Relaxed structures from a DFT study of the aqueous cleavage of the B-O bond of [B(OH)F2-OSiH3]⁻ (a cluster model of borosilicate glass) by HF with H3O⁺; 3 further explicit waters, its parts already together

They can include metastable forms and fragments. Learned potentials proposed many of the starting structures.

The reactants' complex (1 B, 3 F, 14 H, 6 O and 1 Si atoms, singlet), relaxed in B3LYP-D4 in a continuum of water:
25
pbc="F F F"
O 0.406 1.555 0.105
B -1.091 1.802 0.037
F -1.407 2.679 1.09
F -1.327 2.407 -1.205
O -1.812 0.554 0.166
Si -2.887 0.124 1.353
F 0.891 -2.3 0.272
O 3.102 -1.348 -0.99
O 1.091 -0.171 1.856
O -0.563 -1.286 -1.285
O 1.366 0.409 -2.038
H 0.676 0.887 0.846
H -3.304 -1.262 1.042
H -2.246 0.166 2.689
H -4.069 1.02 1.345
H 0.798 1.201 -0.758
H 0.117 -1.812 -0.529
H 2.391 -1.774 -0.458
H 3.715 -0.972 -0.339
H -1.123 -0.643 -0.757
H 1.003 -1.028 1.368
H 0.457 -0.22 2.589
H 0.057 -0.697 -1.795
H 1.624 0.865 -2.854
H 2.134 -0.156 -1.749

The products' complex (1 B, 3 F, 14 H, 6 O and 1 Si atoms, singlet), relaxed in B3LYP-D4 in a continuum of water:
25
pbc="F F F"
O -0.077 -1.51 -1.483
B -0.918 -2.355 -0.659
F -0.087 -3.168 0.133
F -1.776 -3.162 -1.439
O -0.607 2.078 0.25
Si -1.927 2.073 -0.758
F -1.754 -1.573 0.214
O 2.124 -0.57 -0.6
O 1.939 1.982 -0.737
O -0.505 0.039 2.018
O 2.051 -0.911 1.94
H -0.555 1.366 0.945
H -3.16 1.764 0.006
H -2.009 3.427 -1.35
H -1.766 1.073 -1.845
H 1.125 -0.604 2.111
H 2.083 0.453 -0.706
H 1.953 2.337 -1.64
H 2.137 -0.753 0.412
H 1.234 -0.946 -0.96
H 1.014 2.119 -0.411
H -1.015 -0.623 1.505
H -0.994 0.171 2.845
H -0.582 -0.863 -1.997
H 2.07 -1.844 2.206

An intermediate (1 B, 3 F, 14 H, 6 O and 1 Si atoms, singlet), relaxed in B3LYP-D4 in a continuum of water:
25
pbc="F F F"
O 1.368 1.32 -0.015
B 0.294 2.012 -0.407
F -0.342 2.811 0.464
F -0.133 2.067 -1.678
O -1.419 0.001 -0.038
Si -2.965 0.526 0.257
F 1.646 -2.643 0.341
O 1.647 0.533 2.667
O 0.099 -1.447 1.689
O -0.636 -1.111 -2.302
O 1.997 -0.751 -1.521
H -0.496 -0.935 1.081
H -3.943 -0.578 0.084
H -2.981 1.001 1.658
H -3.327 1.636 -0.659
H 1.691 0.61 -0.645
H 0.336 -0.981 -2.201
H 1.636 0.964 1.786
H 1.209 1.16 3.263
H -1.193 -0.414 -0.925
H 0.631 -0.751 2.164
H 0.945 -2.115 0.951
H -0.882 -0.593 -3.084
H 2.807 -0.818 -2.049
H 2.011 -1.504 -0.883
